Relaxed structures from a DFT study of NH2 adsorbed on Si(100)-(2×1), with one Cl on each dimer atom

They can include metastable forms and reference structures, such as a clean host or a free molecule. Learned potentials proposed many of the starting structures, and made any amorphous part.

A slab (Cl8H18NSi56, net moment 1 μB), relaxed in r2SCAN+rVV10 with the first 32 atoms held:
83
Lattice="10.8715 0 0 0 10.8715 0 0 0 28" pbc="T T F"
H 0.805 0.805 5.004
H 6.24 0.804 5
H 1.913 1.913 5.004
H 7.35 1.914 5
H 3.523 3.523 5.004
H 8.958 3.522 5
H 4.63 4.63 5.004
H 10.068 4.632 5
H 0.804 6.24 5
H 6.241 6.241 5.004
H 7.348 7.348 5.004
H 1.914 7.35 5
H 3.522 8.958 5
H 8.959 8.959 5.004
H 4.632 10.068 5
H 10.066 10.066 5.004
Si 0 0 5.927
Si 5.436 0 5.927
Si 2.718 2.718 5.927
Si 8.154 2.718 5.927
Si 0 5.436 5.927
Si 5.436 5.436 5.927
Si 2.718 8.154 5.927
Si 8.154 8.154 5.927
Si 4.077 1.359 7.286
Si 9.513 1.359 7.286
Si 1.359 4.077 7.286
Si 6.795 4.077 7.286
Si 4.077 6.795 7.286
Si 9.513 6.795 7.286
Si 1.359 9.513 7.286
Si 6.795 9.513 7.286
Si 8.144 0.02 8.638
Si 5.447 2.704 8.64
Si 10.847 2.743 8.647
Si 2.698 5.446 8.638
Si 8.174 5.415 8.648
Si 0.015 8.142 8.641
Si 5.415 8.175 8.645
Si 2.742 10.848 8.642
Si 1.361 1.358 9.919
Si 4.062 4.066 9.945
Si 6.793 6.796 9.932
Si 9.523 9.527 9.945
Si 6.807 1.372 10.043
Si 1.346 6.782 10.043
Si 9.51 4.08 10.088
Si 4.077 9.512 10.079
Si 0.026 0.018 11.273
Si 2.7 2.692 11.274
Si 5.429 5.433 11.255
Si 8.156 8.161 11.255
Si 5.468 0.017 11.435
Si 2.701 8.121 11.435
Si 8.14 2.717 11.472
Si 0.002 5.449 11.472
Si 9.569 1.294 12.726
Si 4.062 1.42 12.705
Si 1.423 4.019 12.727
Si 6.731 4.154 12.745
Si 4.12 6.734 12.716
Si 9.435 6.859 12.745
Si 1.298 9.528 12.705
Si 6.856 9.469 12.716
Si 2.5 0.217 13.915
Si 4.929 3.23 13.945
Si 3.214 4.938 13.943
Si 5.907 7.683 13.905
Si 10.36 8.659 13.945
Si 8.652 10.374 13.942
Si 7.605 5.985 13.952
Si 10.821 2.768 14.066
N 9.676 3.91 14.647
H 8.914 3.519 15.192
H 10.063 4.673 15.193
Cl 3.186 10.402 15.717
Cl 0.812 1.905 15.763
Cl 8.163 0.051 15.873
Cl 5.421 2.728 15.886
Cl 2.664 5.429 15.872
Cl 5.473 8.118 15.868
Cl 10.862 8.166 15.886
Cl 7.818 5.772 16.012

A slab (Cl8H18NSi56, net moment 1 μB), relaxed in r2SCAN+rVV10 with the first 32 atoms held:
83
Lattice="10.8715 0 0 0 10.8715 0 0 0 28" pbc="T T F"
H 0.805 0.805 5.004
H 6.24 0.804 5
H 1.913 1.913 5.004
H 7.35 1.914 5
H 3.523 3.523 5.004
H 8.958 3.522 5
H 4.63 4.63 5.004
H 10.068 4.632 5
H 0.804 6.24 5
H 6.241 6.241 5.004
H 7.348 7.348 5.004
H 1.914 7.35 5
H 3.522 8.958 5
H 8.959 8.959 5.004
H 4.632 10.068 5
H 10.066 10.066 5.004
Si 0 0 5.927
Si 5.436 0 5.927
Si 2.718 2.718 5.927
Si 8.154 2.718 5.927
Si 0 5.436 5.927
Si 5.436 5.436 5.927
Si 2.718 8.154 5.927
Si 8.154 8.154 5.927
Si 4.077 1.359 7.286
Si 9.513 1.359 7.286
Si 1.359 4.077 7.286
Si 6.795 4.077 7.286
Si 4.077 6.795 7.286
Si 9.513 6.795 7.286
Si 1.359 9.513 7.286
Si 6.795 9.513 7.286
Si 8.139 0.015 8.644
Si 5.466 2.688 8.634
Si 10.859 2.732 8.635
Si 8.164 5.42 8.636
Si 2.691 5.463 8.633
Si 0.013 8.141 8.643
Si 5.422 8.166 8.635
Si 2.734 10.861 8.637
Si 1.358 1.36 9.946
Si 4.079 4.075 9.895
Si 6.794 6.796 9.945
Si 9.507 4.07 10.043
Si 4.084 9.519 10.043
Si 9.511 9.514 9.953
Si 6.801 1.353 10.079
Si 1.354 6.8 10.072
Si 2.741 2.736 11.23
Si 5.418 5.413 11.23
Si 0 0.005 11.277
Si 8.149 8.154 11.276
Si 10.838 5.435 11.432
Si 2.719 8.187 11.432
Si 8.184 2.705 11.455
Si 5.449 10.842 11.455
Si 3.981 1.367 12.672
Si 1.366 3.981 12.657
Si 6.787 4.173 12.672
Si 4.173 6.788 12.656
Si 9.453 6.846 12.738
Si 1.309 9.573 12.738
Si 9.57 1.29 12.768
Si 6.864 9.456 12.768
Si 2.207 0.503 13.946
Si 0.507 2.214 13.941
Si 5.357 2.797 13.877
Si 2.716 5.438 13.852
Si 7.651 5.948 13.946
Si 5.939 7.647 13.941
Si 10.386 8.64 13.927
Si 8.693 10.332 13.965
N 1.912 6.244 15.079
Cl 4.082 4.073 15.151
Cl 6.316 1.836 15.394
H 1.083 5.89 15.533
H 2.267 7.072 15.533
Cl 2.77 0.053 15.888
Cl 0.089 2.838 15.877
Cl 8.1 5.386 15.888
Cl 5.314 8.063 15.877
Cl 10.74 8.288 15.949
Cl 8.432 10.591 16.004

A slab (Cl8H18NSi56, net moment 1 μB), relaxed in r2SCAN+rVV10 with the first 32 atoms held:
83
Lattice="10.8715 0 0 0 10.8715 0 0 0 28" pbc="T T F"
H 0.805 0.805 5.004
H 6.24 0.804 5
H 1.913 1.913 5.004
H 7.35 1.914 5
H 3.523 3.523 5.004
H 8.958 3.522 5
H 4.63 4.63 5.004
H 10.068 4.632 5
H 0.804 6.24 5
H 6.241 6.241 5.004
H 7.348 7.348 5.004
H 1.914 7.35 5
H 3.522 8.958 5
H 8.959 8.959 5.004
H 4.632 10.068 5
H 10.066 10.066 5.004
Si 0 0 5.927
Si 5.436 0 5.927
Si 2.718 2.718 5.927
Si 8.154 2.718 5.927
Si 0 5.436 5.927
Si 5.436 5.436 5.927
Si 2.718 8.154 5.927
Si 8.154 8.154 5.927
Si 4.077 1.359 7.286
Si 9.513 1.359 7.286
Si 1.359 4.077 7.286
Si 6.795 4.077 7.286
Si 4.077 6.795 7.286
Si 9.513 6.795 7.286
Si 1.359 9.513 7.286
Si 6.795 9.513 7.286
Si 8.131 0.026 8.643
Si 5.453 2.708 8.641
Si 10.851 2.739 8.64
Si 8.161 5.421 8.638
Si 2.698 5.459 8.646
Si 0.034 8.129 8.638
Si 5.416 8.171 8.649
Si 2.747 10.834 8.645
Si 1.368 1.356 9.908
Si 4.088 4.095 9.934
Si 6.789 6.793 9.94
Si 9.529 9.515 9.904
Si 6.789 1.375 10.071
Si 9.498 4.08 10.056
Si 1.364 6.794 10.086
Si 4.074 9.488 10.098
Si 2.716 2.731 11.229
Si 8.176 8.163 11.224
Si 0.015 10.869 11.232
Si 5.436 5.441 11.292
Si 10.842 5.442 11.449
Si 5.429 0.016 11.46
Si 8.152 2.733 11.471
Si 2.727 8.116 11.525
Si 1.337 3.961 12.633
Si 9.58 1.294 12.694
Si 3.979 1.424 12.709
Si 9.443 6.863 12.725
Si 6.899 9.492 12.673
Si 1.298 9.575 12.727
Si 6.742 4.149 12.761
Si 4.17 6.712 12.818
Si 2.188 0.515 13.936
Si 0.477 2.212 13.922
Si 5.985 7.745 13.904
Si 10.37 8.662 13.926
Si 8.681 10.376 13.917
Si 4.986 3.12 13.968
Si 7.65 5.98 13.973
Si 3.827 5.138 14.585
Cl 1.903 5.347 15.369
Cl 5.718 2.31 15.74
Cl 5.45 8.595 15.729
Cl 2.658 0.079 15.895
Cl 10.772 2.632 15.853
N 4.91 5.502 15.852
Cl 8.281 5.501 15.881
Cl 10.838 8.246 15.889
Cl 8.267 10.816 15.884
H 5.407 4.762 16.327
H 4.833 6.331 16.421
